Relaxed structures: F-43m ZnTe(110) on Fd-3m Si(110)

3 cells of ZnTe(110) on 4 of Si(110), with [1-1-2] along [1-10]; the film is strained by +3.0% and +3.0% in the plane and −1.8% along its normal. The learned potential PET-MAD placed the film on the substrate, for up to three pairs of terminations. DFT then relaxed up to 6 Å on each side of the interface, with the rest of the substrate held and the rest of the film rigid, and the same atoms of each slab alone.

The interface (8 H, 96 Si, 27 Te and 27 Zn atoms), relaxed in r2SCAN+rVV10:
158
Lattice="7.6806 0 0 0 10.862 0 0 0 56" pbc="T T F"
H 0.008 2.223 7.295
H 3.848 2.223 7.295
H 1.932 4.58 7.295
H 5.772 4.58 7.295
H 0.008 7.654 7.295
H 3.848 7.654 7.295
H 1.932 10.011 7.295
H 5.772 10.011 7.295
Si 1.927 0.02 8.511
Si 5.768 0.02 8.511
Si 0.008 1.355 8.512
Si 3.849 1.355 8.512
Si 1.927 5.451 8.511
Si 5.768 5.451 8.511
Si 0.008 6.786 8.512
Si 3.849 6.786 8.512
Si 0.006 2.723 10.411
Si 3.846 2.723 10.411
Si 1.927 4.077 10.41
Si 5.767 4.077 10.41
Si 0.006 8.154 10.411
Si 3.846 8.154 10.411
Si 1.927 9.508 10.41
Si 5.767 9.508 10.41
Si 1.922 0.004 12.325
Si 5.763 0.004 12.325
Si 0.004 1.359 12.324
Si 3.844 1.359 12.324
Si 1.922 5.435 12.325
Si 5.763 5.435 12.325
Si 0.004 6.79 12.324
Si 3.844 6.79 12.324
Si 0 2.716 14.238
Si 3.84 2.716 14.238
Si 1.92 4.073 14.238
Si 5.76 4.073 14.238
Si 0 8.146 14.238
Si 3.84 8.146 14.238
Si 1.92 9.504 14.238
Si 5.76 9.504 14.238
Si 1.92 0 16.158
Si 5.76 0 16.158
Si 0 1.358 16.158
Si 3.84 1.358 16.158
Si 1.92 5.431 16.158
Si 5.76 5.431 16.158
Si 0 6.789 16.158
Si 3.84 6.789 16.158
Si 0 2.716 18.079
Si 3.84 2.716 18.079
Si 1.92 4.073 18.079
Si 5.76 4.073 18.079
Si 0 8.146 18.079
Si 3.84 8.146 18.079
Si 1.92 9.504 18.079
Si 5.76 9.504 18.079
Si 1.92 0 19.999
Si 5.76 0 19.999
Si 0 1.358 19.999
Si 3.84 1.358 19.999
Si 1.92 5.431 19.999
Si 5.76 5.431 19.999
Si 0 6.789 19.999
Si 3.84 6.789 19.999
Si 0 2.716 21.919
Si 3.84 2.716 21.919
Si 1.92 4.073 21.919
Si 5.76 4.073 21.919
Si 0 8.146 21.919
Si 3.84 8.146 21.919
Si 1.92 9.504 21.919
Si 5.76 9.504 21.919
Si 1.92 0 23.839
Si 5.76 0 23.839
Si 0 1.358 23.839
Si 3.84 1.358 23.839
Si 1.92 5.431 23.839
Si 5.76 5.431 23.839
Si 0 6.789 23.839
Si 3.84 6.789 23.839
Si 1.91 3.996 25.715
Si 5.726 4.024 25.738
Si 0.006 8.204 25.709
Si 3.872 8.214 25.728
Si 3.828 2.645 25.791
Si 7.649 2.665 25.806
Si 1.934 9.548 25.787
Si 5.785 9.578 25.811
Si 1.925 5.509 27.479
Si 7.642 6.768 27.517
Si 5.768 5.391 27.615
Si 3.85 6.788 27.569
Si 0.033 1.365 27.817
Si 3.827 1.355 27.786
Si 1.903 10.81 27.793
Si 5.739 10.852 27.851
Si 2.187 4.296 29.42
Si 3.544 8.029 29.54
Si 4.024 2.858 29.604
Si 0.187 3.01 29.568
Si 7.543 7.842 29.552
Si 5.619 9.186 29.595
Si 5.913 4.285 29.691
Si 1.649 9.391 29.684
Zn 6.707 6.129 31.031
Te 3.086 6.076 31.282
Zn 3.339 2.285 31.743
Zn 0.884 10.299 31.721
Te 0.691 2.08 31.931
Te 6.005 9.594 32.064
Te 7.082 5.872 33.689
Zn 1.88 6.811 33.672
Zn 7.051 3.26 33.912
Te 2.059 9.468 33.91
Te 4.561 2.29 33.996
Zn 4.482 10.514 33.957
Te 3.239 5.908 35.834
Te 0.706 2.233 35.947
Zn 5.786 6.785 35.871
Zn 0.667 10.404 35.937
Zn 3.166 3.258 35.999
Te 5.853 9.467 35.96
Te 4.549 2.255 38.026
Zn 7.074 3.185 38.027
Te 7.109 5.876 38.026
Zn 1.953 6.805 38.027
Te 1.988 9.496 38.026
Zn 4.514 10.426 38.027
Te 0.708 2.255 40.139
Zn 3.234 3.185 40.14
Te 3.268 5.876 40.139
Zn 5.794 6.805 40.14
Te 5.829 9.496 40.139
Zn 0.673 10.426 40.14
Te 4.549 2.255 42.252
Zn 7.074 3.185 42.253
Te 7.109 5.876 42.252
Zn 1.953 6.805 42.253
Te 1.988 9.496 42.252
Zn 4.514 10.426 42.253
Zn 3.226 3.192 44.342
Zn 5.786 6.812 44.342
Zn 0.666 10.433 44.342
Te 0.698 2.263 44.372
Te 3.259 5.884 44.372
Te 5.819 9.505 44.372
Te 4.553 2.255 46.461
Zn 7.074 3.189 46.526
Te 7.113 5.876 46.461
Zn 1.954 6.809 46.526
Te 1.993 9.497 46.461
Zn 4.514 10.43 46.526
Zn 2.848 3.465 48.014
Zn 5.408 7.086 48.014
Zn 0.288 10.706 48.014
Te 0.598 2.343 48.711
Te 3.158 5.964 48.711
Te 5.718 9.584 48.711

The strained slab of F-43m ZnTe(110) alone (27 Te and 27 Zn atoms), relaxed in r2SCAN+rVV10:
54
Lattice="7.6806 0 0 0 10.862 0 0 0 30.24" pbc="T T F"
Te 0.595 2.334 6.548
Te 3.151 5.956 6.55
Te 5.716 9.578 6.55
Zn 2.843 3.46 7.246
Zn 5.402 7.081 7.248
Zn 0.284 10.7 7.248
Zn 7.071 3.183 8.733
Zn 1.947 6.804 8.735
Zn 4.509 10.424 8.734
Te 4.549 2.25 8.8
Te 7.107 5.87 8.8
Te 1.989 9.491 8.802
Te 0.693 2.26 10.888
Zn 3.22 3.189 10.916
Te 3.251 5.88 10.888
Zn 5.779 6.807 10.917
Te 5.812 9.499 10.889
Zn 0.659 10.43 10.917
Te 4.544 2.249 13.006
Zn 7.069 3.179 13.007
Te 7.104 5.87 13.006
Zn 1.949 6.8 13.007
Te 1.984 9.491 13.006
Zn 4.509 10.42 13.007
Te 0.703 2.249 15.119
Zn 3.229 3.179 15.12
Te 3.264 5.87 15.119
Zn 5.789 6.8 15.12
Te 5.824 9.491 15.119
Zn 0.668 10.42 15.12
Te 4.544 2.249 17.232
Zn 7.069 3.179 17.233
Te 7.104 5.87 17.232
Zn 1.949 6.8 17.233
Te 1.984 9.491 17.232
Zn 4.509 10.42 17.233
Zn 3.221 3.186 19.323
Zn 5.781 6.807 19.323
Zn 0.661 10.427 19.323
Te 0.694 2.257 19.353
Te 3.254 5.878 19.353
Te 5.814 9.499 19.353
Te 4.548 2.25 21.442
Te 7.109 5.87 21.442
Te 1.988 9.491 21.442
Zn 7.069 3.183 21.507
Zn 1.949 6.804 21.507
Zn 4.509 10.424 21.507
Zn 2.843 3.459 22.995
Zn 5.404 7.08 22.995
Zn 0.283 10.7 22.995
Te 0.593 2.337 23.692
Te 3.153 5.958 23.692
Te 5.713 9.579 23.692
